Relaxed structures from a DFT study of interstitial Ni at the C core of the basal 30° Shockley partial in SiC (P63mc)

They can include metastable forms and reference structures, such as a clean host or a free molecule. Learned potentials proposed many of the starting structures, and made any amorphous part.

The defect in the dipole's cell (C448NiSi448, charge -1, net moment 1 μB), relaxed in r2SCAN:
897
Lattice="19.1785 -20.1684 -0.681 18.2296 20.1684 0.7312 0 0 12.3107" pbc="T T T"
Si 20.821 -2.2 0.131
C 15.38 -0.337 0.073
C 17.265 -17.958 0.19
Si 20.83 -17.332 0.192
C 20.88 -15.441 0.246
C 20.901 -5.354 0.241
Si 19.109 -4.73 0.231
C 19.059 -2.837 0.158
C 24.437 -2.8 0.183
Si 15.483 -2.221 0.196
Si 26.211 -2.137 0.194
C 15.549 -15.436 0.285
Si 19.109 -14.809 0.258
C 19.137 -12.914 0.29
C 24.491 -12.917 0.308
Si 15.583 -12.289 0.325
Si 20.921 -12.288 0.289
C 15.592 -10.406 0.326
C 20.931 -10.397 0.3
Si 17.369 -9.773 0.303
Si 22.713 -9.76 0.319
C 17.364 -7.881 0.286
C 22.708 -7.86 0.314
Si 15.583 -7.26 0.304
Si 20.92 -7.244 0.282
C 15.565 -5.379 0.278
Si 13.782 -4.748 0.323
Si 24.476 -4.696 0.275
C 13.737 -2.861 0.287
C 13.804 -12.905 0.366
Si 26.281 -12.301 0.351
C 10.257 -10.389 0.433
C 26.284 -10.397 0.377
Si 12.037 -9.772 0.381
Si 28.069 -9.768 0.442
C 12.035 -7.892 0.366
Si 10.258 -7.273 0.429
Si 26.286 -7.211 0.387
C 10.257 -5.402 0.447
C 26.283 -5.299 0.355
C 28.067 -7.855 0.47
Si 8.486 -4.77 0.523
Si 29.897 -4.7 0.539
Si 10.26 -2.293 0.512
C 10.237 -0.489 0.533
C 31.674 -5.352 0.592
C 8.488 -2.9 0.584
C 29.941 -2.802 0.601
C 3.226 -2.841 0.67
Si 5.01 -2.214 0.661
Si 31.754 -2.193 0.687
C 5.086 -0.32 0.75
Si 8.62 0.26 0.743
C 31.879 -0.298 0.835
Si 3.332 0.314 0.774
Si 35.419 0.32 0.837
Si 30.142 0.344 0.909
C 3.418 2.206 0.869
Si 7.015 2.81 0.929
C 8.79 2.159 0.971
C 30.201 2.242 1.024
Si 33.737 2.844 0.96
C 7.065 4.706 0.986
Si 5.287 5.348 0.959
Si 28.479 2.972 1.141
Si 10.68 5.287 1.094
Si 32.015 5.374 1.069
C 10.685 7.208 1.107
C 12.476 4.641 1.196
C 28.489 4.828 1.163
Si 26.709 5.422 1.24
C 26.708 7.299 1.233
Si 12.468 7.844 1.185
Si 28.487 7.907 1.175
C 12.463 9.749 1.203
Si 24.928 10.405 1.232
C 24.932 12.287 1.231
Si 12.473 12.92 1.241
C 25 2.253 1.312
Si 12.528 2.719 1.273
C 17.864 4.722 1.344
C 23.183 4.754 1.318
Si 16.072 5.339 1.307
Si 21.404 5.372 1.336
C 16.051 7.239 1.267
C 21.384 7.265 1.304
Si 17.826 7.871 1.294
Si 23.154 7.899 1.283
C 17.817 9.762 1.286
C 23.151 9.779 1.267
Si 14.247 10.384 1.252
Si 19.596 10.398 1.29
C 14.253 12.287 1.276
C 19.604 12.292 1.301
Si 17.828 12.913 1.307
Si 23.163 12.915 1.276
C 17.854 14.803 1.34
C 23.18 14.798 1.309
Si 16.083 15.436 1.337
Si 21.416 15.435 1.342
Si 25.076 0.353 1.434
C 14.347 2.166 1.393
C 19.708 2.214 1.419
Si 17.915 2.83 1.413
Si 23.224 2.865 1.367
C 16.133 17.332 1.399
Si 17.924 17.963 1.418
C 23.347 -0.297 1.522
Si 19.807 0.317 1.526
Ni 11.304 0.786 1.464
C 18 19.859 1.495
C 18.062 -0.326 1.564
Si 14.44 0.263 1.609
C 19.925 -17.959 1.717
Si 18.162 -17.33 1.737
C 16.4 -2.854 1.734
C 21.736 -2.823 1.692
Si 18.151 -2.214 1.684
Si 23.505 -2.181 1.686
C 18.21 -15.44 1.792
Si 16.443 -14.806 1.823
Si 21.783 -14.812 1.795
C 21.812 -12.913 1.826
Si 18.249 -12.291 1.834
Si 23.6 -12.29 1.846
C 18.26 -10.404 1.839
Si 20.038 -9.768 1.836
C 20.034 -7.873 1.823
Si 18.25 -7.255 1.818
C 18.231 -5.369 1.782
C 23.586 -5.334 1.817
Si 16.445 -4.743 1.797
Si 21.786 -4.718 1.774
C 27.209 -2.721 1.813
C 16.468 -12.915 1.855
Si 12.923 -12.276 1.916
C 12.928 -10.401 1.911
C 23.607 -10.393 1.865
Si 14.705 -9.776 1.87
Si 25.392 -9.757 1.908
C 14.702 -7.891 1.853
C 25.389 -7.846 1.915
Si 12.922 -7.274 1.893
Si 23.599 -7.229 1.857
C 12.913 -5.401 1.884
Si 27.193 -4.654 1.9
Si 12.849 -2.252 1.864
C 12.79 -0.44 1.916
Si 9.365 -9.771 1.981
C 9.365 -7.897 1.973
Si 7.593 -7.272 2.034
Si 28.967 -7.225 2.027
C 28.977 -5.318 2.046
Si 11.134 -4.785 1.987
C 11.105 -2.912 2.042
C 7.599 -5.401 2.064
Si 5.841 -4.746 2.119
Si 29.053 -2.16 2.141
Si 32.583 -4.724 2.156
C 5.868 -2.855 2.184
C 32.633 -2.827 2.225
Si 2.352 -2.207 2.22
Si 7.653 -2.247 2.155
Si 34.432 -2.203 2.265
C 7.739 -0.353 2.279
C 2.42 -0.312 2.293
Si 0.667 0.318 2.315
Si 5.988 0.296 2.313
Si 27.637 0.551 2.345
C 34.518 -0.307 2.364
Si 32.761 0.328 2.4
C 6.099 2.188 2.443
Si 4.329 2.827 2.428
C 29.275 -0.294 2.453
C 32.842 2.218 2.494
C 4.38 4.721 2.483
Si 7.989 5.315 2.546
Si 9.759 2.732 2.602
Si 31.09 2.861 2.565
C 9.777 4.653 2.606
C 31.123 4.749 2.614
C 8.001 7.228 2.574
Si 9.79 7.845 2.638
C 27.62 2.369 2.703
Si 29.368 5.419 2.694
C 13.368 7.21 2.733
C 29.375 7.295 2.706
C 9.785 9.754 2.668
Si 11.568 10.388 2.733
Si 25.852 2.919 2.822
C 15.187 4.699 2.843
C 25.827 4.792 2.796
Si 13.383 5.294 2.758
Si 24.053 5.398 2.842
C 18.721 7.253 2.839
C 24.043 7.283 2.819
Si 15.148 7.853 2.792
Si 20.493 7.884 2.84
Si 25.817 7.906 2.778
C 15.141 9.751 2.796
C 20.486 9.77 2.827
C 25.815 9.78 2.763
Si 16.923 10.389 2.822
Si 22.263 10.405 2.811
C 11.57 12.298 2.764
C 16.932 12.288 2.84
C 22.27 12.293 2.816
Si 15.153 12.912 2.826
Si 20.498 12.916 2.841
C 11.603 2.157 2.875
C 22.36 2.23 2.925
Si 15.237 2.803 2.924
Si 20.578 2.846 2.944
C 20.528 4.735 2.885
Si 18.744 5.357 2.877
C 15.179 14.805 2.859
C 20.519 14.803 2.874
Si 18.752 15.436 2.889
C 18.796 17.33 2.947
C 26.057 -0.247 2.988
Si 22.45 0.335 3.041
C 17.045 2.199 2.963
C 15.446 -0.349 3.139
C 20.708 -0.313 3.085
Si 17.168 0.301 3.089
C 19.06 -2.838 3.236
Si 20.82 -2.2 3.21
C 17.265 -17.958 3.267
Si 20.827 -17.331 3.27
C 20.879 -15.44 3.324
Si 19.108 -14.809 3.336
C 20.902 -5.355 3.32
Si 19.11 -4.731 3.308
C 24.452 -2.787 3.259
Si 15.507 -2.233 3.27
Si 26.239 -2.117 3.277
C 15.549 -15.436 3.362
C 13.804 -12.906 3.444
C 19.137 -12.914 3.368
C 24.495 -12.921 3.385
Si 15.584 -12.291 3.402
Si 20.921 -12.289 3.366
C 15.594 -10.409 3.403
C 20.931 -10.398 3.378
Si 17.371 -9.776 3.38
Si 22.713 -9.762 3.397
C 12.036 -7.902 3.443
C 17.37 -7.887 3.363
C 22.708 -7.862 3.392
Si 15.591 -7.271 3.381
Si 20.921 -7.245 3.361
C 15.58 -5.393 3.355
C 26.286 -5.299 3.431
Si 13.8 -4.78 3.405
Si 24.482 -4.689 3.352
C 13.777 -2.912 3.371
Si 11.807 0.112 3.418
C 10.256 -10.391 3.512
C 26.286 -10.401 3.454
Si 12.038 -9.778 3.458
Si 28.07 -9.769 3.518
C 28.068 -7.855 3.547
Si 10.254 -7.295 3.504
Si 26.286 -7.211 3.463
C 10.25 -5.436 3.524
Si 8.482 -4.793 3.604
Si 29.895 -4.701 3.622
Si 10.242 -2.34 3.648
C 31.674 -5.353 3.67
C 8.476 -2.921 3.674
C 3.216 -2.844 3.746
C 29.937 -2.804 3.691
Si 4.995 -2.217 3.736
Si 31.749 -2.188 3.772
C 5.053 -0.323 3.818
Si 3.313 0.315 3.845
C 31.86 -0.295 3.931
Si 8.598 0.254 3.873
Si 35.421 0.32 3.914
C 3.413 2.206 3.947
Si 30.102 0.352 4.004
Si 7.027 2.801 4.014
Si 33.736 2.845 4.037
Si 5.293 5.345 4.036
C 8.804 2.136 4.074
C 30.204 2.24 4.108
C 7.074 4.697 4.065
Si 32.016 5.374 4.147
Si 7.107 7.862 4.109
Si 28.474 2.928 4.228
C 28.485 4.803 4.245
Si 10.697 5.287 4.173
C 10.688 7.208 4.184
C 10.21 -0.534 4.266
C 12.5 4.67 4.296
Si 26.711 5.416 4.318
C 16.05 7.239 4.343
C 26.708 7.295 4.311
Si 12.471 7.842 4.26
Si 28.485 7.907 4.253
C 12.464 9.748 4.279
C 23.15 9.778 4.345
Si 14.248 10.384 4.328
Si 24.927 10.402 4.31
C 24.931 12.283 4.311
Si 12.473 12.92 4.318
C 25 2.262 4.387
Si 12.547 2.765 4.376
Si 23.225 2.866 4.442
C 17.865 4.722 4.422
C 23.182 4.754 4.395
Si 16.073 5.339 4.382
Si 21.403 5.373 4.413
C 21.383 7.265 4.382
Si 17.825 7.871 4.371
Si 23.153 7.898 4.36
C 17.817 9.762 4.364
Si 19.596 10.398 4.368
C 14.253 12.287 4.354
C 19.605 12.292 4.379
Si 17.829 12.913 4.384
Si 23.161 12.912 4.353
C 17.854 14.803 4.417
C 23.175 14.793 4.386
Si 16.083 15.436 4.414
Si 21.412 15.433 4.419
Si 25.115 0.37 4.495
C 14.369 2.172 4.474
C 19.712 2.214 4.499
Si 17.92 2.83 4.491
C 16.133 17.332 4.476
Si 17.923 17.963 4.495
C 23.368 -0.288 4.583
Si 19.813 0.318 4.61
C 17.999 19.858 4.573
C 18.073 -0.325 4.652
Si 14.56 0.274 4.655
C 19.923 -17.959 4.795
Si 18.161 -17.33 4.815
C 16.409 -2.856 4.817
C 21.74 -2.82 4.768
Si 18.159 -2.213 4.765
Si 23.509 -2.173 4.759
C 12.885 -0.41 4.825
C 18.209 -15.44 4.87
Si 16.442 -14.806 4.902
Si 21.783 -14.81 4.872
C 16.468 -12.915 4.934
C 21.813 -12.912 4.903
Si 18.249 -12.291 4.912
Si 23.603 -12.293 4.923
C 18.26 -10.405 4.918
C 23.608 -10.395 4.942
Si 14.709 -9.782 4.948
Si 20.039 -9.769 4.915
C 14.711 -7.903 4.93
C 20.034 -7.874 4.902
Si 18.252 -7.256 4.896
Si 23.6 -7.229 4.933
C 18.234 -5.37 4.861
C 23.587 -5.334 4.891
Si 16.449 -4.747 4.876
Si 21.788 -4.716 4.85
C 27.2 -2.731 4.894
Si 12.9 -2.297 4.912
Si 12.923 -12.276 4.994
C 12.929 -10.401 4.99
Si 25.393 -9.758 4.984
C 25.39 -7.846 4.992
Si 12.933 -7.297 4.972
C 12.936 -5.439 4.962
Si 11.162 -4.85 5.045
Si 27.191 -4.658 4.978
Si 9.365 -9.773 5.062
C 9.365 -7.898 5.057
Si 7.591 -7.276 5.115
Si 28.966 -7.227 5.104
C 7.593 -5.405 5.145
C 28.975 -5.322 5.125
C 11.182 -3.025 5.07
Si 5.833 -4.752 5.197
Si 32.585 -4.726 5.233
Si 7.61 -2.247 5.225
Si 29.024 -2.148 5.22
C 5.845 -2.866 5.258
C 32.638 -2.829 5.301
Si 2.35 -2.208 5.3
Si 34.434 -2.203 5.342
C 7.611 -0.356 5.328
C 2.42 -0.312 5.376
C 34.526 -0.308 5.44
Si 0.665 0.318 5.395
Si 5.923 0.303 5.381
C 29.162 -0.263 5.514
Si 32.773 0.33 5.469
C 6.091 2.191 5.519
Si 4.325 2.833 5.505
C 32.846 2.22 5.572
Si 31.095 2.863 5.639
C 4.38 4.723 5.559
Si 8 5.308 5.623
Si 9.801 2.731 5.662
C 9.794 4.65 5.683
C 31.124 4.751 5.691
C 8.005 7.223 5.652
Si 9.791 7.847 5.715
C 9.786 9.755 5.745
C 27.591 2.373 5.777
Si 13.394 5.324 5.841
Si 29.37 5.421 5.764
C 13.374 7.228 5.814
C 29.375 7.296 5.781
C 25.815 9.779 5.842
Si 11.569 10.388 5.81
C 11.57 12.298 5.841
C 11.646 2.144 5.91
Si 25.837 2.929 5.897
C 15.191 4.708 5.924
C 25.821 4.798 5.876
Si 24.05 5.401 5.92
C 18.72 7.253 5.917
C 24.041 7.285 5.897
Si 15.153 7.86 5.871
Si 20.493 7.884 5.918
Si 25.816 7.906 5.856
C 15.144 9.756 5.874
C 20.486 9.77 5.905
Si 16.925 10.391 5.9
Si 22.263 10.404 5.889
C 16.933 12.289 5.917
C 22.27 12.293 5.896
Si 15.154 12.912 5.903
Si 20.498 12.916 5.92
C 15.18 14.805 5.937
C 10.245 -0.532 5.968
C 25.951 -0.284 6.044
C 17.049 2.202 6.043
C 22.364 2.23 6.004
Si 15.247 2.814 6.004
Si 20.58 2.846 6.023
C 20.528 4.735 5.964
Si 18.744 5.357 5.955
C 20.519 14.802 5.953
Si 18.751 15.436 5.967
C 18.795 17.33 6.026
Si 22.464 0.336 6.112
Si 27.591 0.555 6.14
C 15.445 -0.342 6.226
C 20.719 -0.311 6.165
Si 11.887 0.252 6.197
Si 17.175 0.305 6.175
C 17.264 -17.958 6.346
Si 20.826 -17.331 6.347
C 19.065 -2.837 6.317
C 24.436 -2.799 6.338
Si 20.825 -2.2 6.289
Si 26.211 -2.137 6.349
C 15.548 -15.436 6.441
C 20.879 -15.441 6.4
Si 19.108 -14.809 6.413
C 19.137 -12.914 6.445
Si 20.922 -12.289 6.444
C 17.368 -7.885 6.442
Si 20.921 -7.244 6.438
C 15.578 -5.389 6.434
C 20.904 -5.355 6.398
Si 19.112 -4.731 6.387
Si 24.476 -4.695 6.431
C 13.777 -2.895 6.447
Si 15.517 -2.231 6.351
C 13.803 -12.906 6.523
C 24.497 -12.924 6.463
Si 15.583 -12.29 6.482
C 15.594 -10.408 6.484
C 20.931 -10.398 6.456
C 26.286 -10.401 6.531
Si 12.037 -9.777 6.538
Si 17.371 -9.775 6.459
Si 22.713 -9.761 6.474
C 12.035 -7.9 6.523
C 22.709 -7.86 6.469
Si 15.589 -7.268 6.459
Si 26.286 -7.21 6.541
C 26.283 -5.298 6.51
Si 13.798 -4.776 6.48
Si 10.265 -2.329 6.54
C 10.256 -10.392 6.591
Si 28.07 -9.768 6.595
C 28.067 -7.855 6.625
Si 10.255 -7.287 6.589
C 10.254 -5.42 6.602
C 31.674 -5.352 6.747
Si 8.485 -4.781 6.672
Si 29.897 -4.7 6.694
C 8.492 -2.905 6.719
C 3.217 -2.844 6.827
C 29.941 -2.802 6.756
Si 4.997 -2.218 6.818
Si 31.754 -2.193 6.843
Si 8.661 0.24 6.78
C 5.052 -0.324 6.909
Si 3.312 0.314 6.934
C 31.879 -0.298 6.991
Si 35.418 0.32 6.994
C 3.411 2.206 7.023
Si 30.142 0.344 7.064
C 8.841 2.117 7.125
Si 7.043 2.788 7.082
Si 33.736 2.844 7.116
C 7.084 4.688 7.139
Si 5.298 5.339 7.112
C 30.201 2.242 7.18
Si 32.014 5.374 7.226
Si 7.109 7.862 7.185
Si 28.479 2.972 7.296
C 28.489 4.827 7.319
Si 10.696 5.299 7.252
C 10.688 7.215 7.262
Si 12.472 7.851 7.34
Si 28.486 7.905 7.332
Si 12.541 2.806 7.439
C 12.502 4.697 7.371
Si 26.708 5.422 7.395
C 16.051 7.243 7.423
C 26.707 7.298 7.389
Si 17.826 7.873 7.449
Si 23.153 7.899 7.439
C 12.464 9.753 7.358
C 17.818 9.763 7.442
C 23.15 9.778 7.424
Si 14.249 10.387 7.407
Si 19.597 10.398 7.446
Si 24.928 10.403 7.39
C 14.254 12.289 7.431
C 24.931 12.285 7.392
Si 12.473 12.92 7.396
Si 23.161 12.912 7.434
C 14.356 2.189 7.546
C 25 2.253 7.469
Si 23.224 2.866 7.524
C 17.865 4.724 7.502
C 23.182 4.754 7.474
Si 16.074 5.344 7.464
Si 21.403 5.373 7.492
C 21.383 7.265 7.46
C 19.605 12.292 7.457
Si 17.829 12.914 7.462
C 17.854 14.804 7.496
C 23.176 14.794 7.468
Si 16.082 15.436 7.493
Si 21.413 15.433 7.499
Si 25.077 0.353 7.591
C 19.71 2.215 7.578
Si 17.918 2.833 7.573
C 16.131 17.332 7.555
Si 17.922 17.963 7.575
C 12.767 -0.373 7.742
C 18.07 -0.323 7.732
C 23.348 -0.297 7.68
Si 14.507 0.293 7.716
Si 19.813 0.319 7.689
C 17.997 19.858 7.654
Si 18.159 -2.212 7.845
Si 23.505 -2.181 7.843
C 19.924 -17.959 7.873
Si 18.162 -17.329 7.893
C 18.21 -15.44 7.947
Si 21.785 -14.813 7.948
C 18.233 -5.368 7.939
Si 21.786 -4.718 7.93
C 16.407 -2.851 7.897
C 21.737 -2.823 7.85
Si 16.443 -14.806 7.979
C 16.468 -12.914 8.012
C 21.813 -12.914 7.98
Si 18.249 -12.291 7.99
Si 23.602 -12.291 7.999
C 18.26 -10.404 7.996
C 23.608 -10.393 8.018
Si 14.703 -9.774 8.026
Si 20.039 -9.768 7.992
C 14.699 -7.887 8.008
C 20.034 -7.873 7.979
Si 12.918 -7.27 8.048
Si 18.251 -7.254 7.974
Si 23.599 -7.229 8.013
C 12.906 -5.392 8.035
C 23.586 -5.334 7.972
Si 16.448 -4.743 7.956
C 27.209 -2.721 7.969
Si 12.862 -2.252 7.96
Si 12.922 -12.275 8.073
C 12.928 -10.399 8.069
Si 9.365 -9.769 8.14
Si 25.392 -9.757 8.061
C 9.365 -7.893 8.136
C 25.389 -7.845 8.069
Si 11.13 -4.758 8.119
Si 27.193 -4.654 8.055
C 11.103 -2.851 8.129
Si 7.594 -7.265 8.193
Si 28.967 -7.225 8.182
C 7.604 -5.389 8.223
C 28.977 -5.318 8.202
Si 5.843 -4.743 8.273
Si 32.582 -4.724 8.311
C 5.875 -2.853 8.332
Si 7.661 -2.241 8.291
Si 29.053 -2.16 8.296
C 32.632 -2.827 8.381
Si 2.351 -2.207 8.379
Si 34.432 -2.203 8.421
C 7.769 -0.353 8.357
Si 6.002 0.293 8.433
C 2.417 -0.312 8.456
C 34.518 -0.307 8.521
Si 0.665 0.318 8.474
Si 27.637 0.551 8.501
C 29.275 -0.294 8.608
Si 32.761 0.328 8.556
C 6.103 2.184 8.585
Si 4.331 2.825 8.576
C 4.383 4.719 8.634
C 32.842 2.218 8.65
Si 9.781 2.732 8.731
Si 31.09 2.861 8.721
Si 7.995 5.313 8.7
C 8.003 7.227 8.729
C 9.787 4.655 8.755
C 31.123 4.749 8.77
Si 9.789 7.852 8.792
C 9.785 9.758 8.823
C 11.631 2.165 8.941
C 27.62 2.369 8.859
Si 13.39 5.331 8.923
Si 29.368 5.419 8.85
C 13.373 7.234 8.894
C 29.375 7.295 8.862
Si 25.817 7.907 8.934
C 25.816 9.78 8.92
Si 11.569 10.391 8.889
C 11.57 12.3 8.92
Si 25.852 2.919 8.978
C 15.186 4.712 9.003
C 20.527 4.736 9.042
C 25.827 4.792 8.952
Si 18.743 5.358 9.035
Si 24.054 5.399 8.997
C 18.72 7.254 8.996
C 24.043 7.284 8.975
Si 15.153 7.863 8.95
Si 20.493 7.884 8.996
C 15.144 9.757 8.952
C 20.486 9.771 8.983
Si 16.925 10.392 8.978
Si 22.263 10.405 8.968
C 16.933 12.29 8.995
C 22.27 12.293 8.974
Si 15.153 12.913 8.981
Si 20.497 12.916 8.998
C 15.179 14.806 9.015
C 20.519 14.803 9.032
Si 18.752 15.436 9.046
C 26.058 -0.247 9.144
C 17.035 2.204 9.121
C 22.359 2.23 9.082
Si 15.23 2.818 9.088
Si 20.577 2.847 9.102
C 18.796 17.33 9.104
C 20.706 -0.312 9.247
Si 11.865 0.28 9.172
Si 17.147 0.306 9.245
Si 22.45 0.335 9.2
C 15.4 -0.331 9.29
C 17.265 -17.958 9.423
Si 20.83 -17.333 9.423
C 19.059 -2.836 9.397
C 24.453 -2.787 9.415
Si 15.495 -2.221 9.422
Si 20.82 -2.2 9.369
Si 26.239 -2.117 9.433
C 15.549 -15.436 9.517
C 20.881 -15.441 9.477
Si 19.109 -14.809 9.49
C 19.137 -12.914 9.523
C 24.491 -12.917 9.54
Si 20.922 -12.289 9.521
C 20.931 -10.398 9.533
Si 17.369 -9.773 9.536
C 17.365 -7.882 9.518
C 22.707 -7.861 9.547
Si 15.584 -7.262 9.537
Si 20.92 -7.244 9.516
C 15.569 -5.381 9.509
C 20.901 -5.354 9.476
Si 19.109 -4.73 9.466
Si 24.482 -4.689 9.508
C 13.752 -2.876 9.501
C 13.805 -12.905 9.6
Si 15.583 -12.288 9.559
Si 26.282 -12.301 9.581
C 15.592 -10.405 9.56
C 26.285 -10.397 9.608
Si 12.036 -9.77 9.615
Si 22.713 -9.761 9.552
C 12.034 -7.889 9.6
Si 26.286 -7.21 9.618
C 26.286 -5.299 9.586
Si 13.789 -4.757 9.552
C 10.257 -10.388 9.668
Si 28.069 -9.767 9.673
C 28.068 -7.854 9.702
Si 10.258 -7.269 9.659
C 10.259 -5.394 9.672
Si 10.268 -2.235 9.741
C 31.673 -5.352 9.826
Si 8.495 -4.756 9.756
Si 29.895 -4.701 9.777
C 8.505 -2.871 9.815
C 29.937 -2.804 9.846
C 3.227 -2.841 9.901
Si 5.011 -2.214 9.89
Si 31.749 -2.189 9.927
C 10.312 -0.36 9.871
Si 8.623 0.289 9.947
C 5.088 -0.32 9.963
Si 3.333 0.314 9.998
C 31.859 -0.295 10.087
Si 35.421 0.32 10.071
C 3.418 2.205 10.098
Si 30.102 0.352 10.159
C 8.781 2.17 10.193
Si 7.014 2.814 10.154
Si 33.737 2.845 10.193
C 7.066 4.708 10.215
Si 5.288 5.349 10.189
C 30.204 2.24 10.264
Si 10.684 5.305 10.328
Si 32.016 5.374 10.303
C 10.684 7.22 10.338
Si 28.474 2.929 10.383
C 12.488 4.696 10.444
C 28.485 4.803 10.4
Si 12.469 7.85 10.42
Si 28.486 7.91 10.409
C 12.464 9.753 10.437
C 25 2.262 10.543
Si 12.5 2.802 10.499
Si 16.071 5.342 10.543
Si 26.711 5.417 10.473
C 16.05 7.242 10.502
C 21.384 7.266 10.537
C 26.709 7.296 10.466
Si 17.826 7.873 10.528
Si 23.154 7.899 10.516
C 17.818 9.763 10.519
C 23.151 9.779 10.501
Si 14.248 10.386 10.485
Si 19.597 10.399 10.524
Si 24.928 10.406 10.466
C 14.254 12.289 10.509
C 19.604 12.292 10.535
C 24.932 12.288 10.467
Si 12.473 12.921 10.475
Si 17.829 12.914 10.54
Si 23.162 12.916 10.51
C 23.18 14.798 10.542
C 14.328 2.195 10.631
Si 23.225 2.867 10.598
C 17.863 4.723 10.58
C 23.182 4.755 10.551
Si 21.404 5.373 10.569
C 17.854 14.804 10.574
Si 16.083 15.436 10.57
Si 21.416 15.435 10.575
C 16.133 17.332 10.632
C 23.368 -0.289 10.739
Si 25.116 0.37 10.651
C 19.705 2.214 10.655
Si 17.912 2.831 10.65
Si 17.924 17.963 10.652
C 18 19.858 10.732
C 12.793 -0.378 10.766
C 18.045 -0.323 10.807
Si 14.481 0.298 10.82
Si 19.797 0.318 10.766
C 21.74 -2.82 10.924
Si 18.145 -2.211 10.921
Si 23.51 -2.174 10.915
C 19.928 -17.96 10.95
Si 18.164 -17.331 10.97
C 18.211 -15.441 11.025
Si 21.783 -14.81 11.026
C 18.227 -5.366 11.016
C 23.587 -5.334 11.046
Si 16.439 -4.738 11.033
Si 21.788 -4.716 11.006
C 16.389 -2.846 10.972
C 27.2 -2.731 11.05
Si 12.861 -2.24 11.042
Si 16.443 -14.806 11.057
C 16.468 -12.914 11.089
C 21.812 -12.912 11.058
Si 12.923 -12.273 11.149
Si 18.249 -12.29 11.067
Si 23.6 -12.289 11.078
C 12.928 -10.397 11.145
C 18.259 -10.403 11.073
C 23.608 -10.392 11.097
Si 14.705 -9.773 11.104
Si 20.038 -9.767 11.07
Si 25.392 -9.756 11.139
C 14.702 -7.889 11.085
C 20.032 -7.872 11.057
C 25.389 -7.844 11.147
Si 12.924 -7.27 11.127
Si 18.248 -7.253 11.051
Si 23.599 -7.229 11.089
C 12.916 -5.398 11.113
Si 27.191 -4.658 11.133
Si 9.367 -9.763 11.216
C 9.368 -7.884 11.208
Si 11.144 -4.777 11.203
C 11.131 -2.917 11.236
Si 7.595 -7.263 11.266
Si 28.966 -7.226 11.26
C 7.603 -5.388 11.295
C 28.975 -5.322 11.28
Si 5.843 -4.741 11.351
Si 32.584 -4.725 11.388
C 5.869 -2.854 11.412
Si 7.646 -2.226 11.383
Si 29.024 -2.148 11.375
C 32.637 -2.83 11.456
Si 2.358 -2.206 11.454
Si 34.434 -2.203 11.497
C 2.435 -0.311 11.529
C 7.699 -0.336 11.471
Si 11.236 0.215 11.536
Si 0.674 0.318 11.55
Si 5.975 0.305 11.526
C 34.525 -0.308 11.595
Si 32.773 0.33 11.625
C 29.162 -0.263 11.669
C 6.091 2.196 11.666
C 32.846 2.219 11.727
Si 4.326 2.831 11.657
C 4.378 4.724 11.713
Si 9.706 2.788 11.785
Si 31.095 2.863 11.795
C 9.757 4.687 11.832
C 31.124 4.751 11.847
Si 7.976 5.331 11.779
C 7.994 7.238 11.807
C 11.477 2.128 11.912
C 27.591 2.373 11.932
Si 29.37 5.422 11.919
C 29.376 7.297 11.936
Si 9.786 7.849 11.872
C 9.785 9.757 11.902
C 25.821 4.799 12.031
Si 13.382 5.313 11.998
C 13.369 7.222 11.973
Si 15.15 7.858 12.029
Si 25.818 7.908 12.011
C 15.142 9.754 12.03
C 25.818 9.783 11.996
Si 11.568 10.39 11.967
Si 22.263 10.406 12.045
C 11.57 12.299 11.998
Si 25.838 2.93 12.053
C 15.183 4.706 12.081
C 20.528 4.735 12.118
Si 18.744 5.357 12.111
Si 24.051 5.402 12.075
C 18.721 7.253 12.073
C 24.042 7.286 12.052
Si 20.493 7.884 12.074
C 20.487 9.771 12.061
Si 16.924 10.39 12.056
C 16.932 12.288 12.073
C 22.27 12.295 12.05
Si 15.153 12.912 12.059
Si 20.498 12.917 12.075
C 15.18 14.805 12.092
C 20.521 14.804 12.108
Si 18.753 15.437 12.123
C 25.951 -0.284 12.199
C 17.032 2.201 12.197
C 22.362 2.23 12.158
Si 15.226 2.81 12.164
Si 20.578 2.845 12.178
C 18.8 17.331 12.181
C 20.713 -0.313 12.316
Si 17.13 0.304 12.331
Si 22.46 0.335 12.265
Si 27.591 0.555 12.295
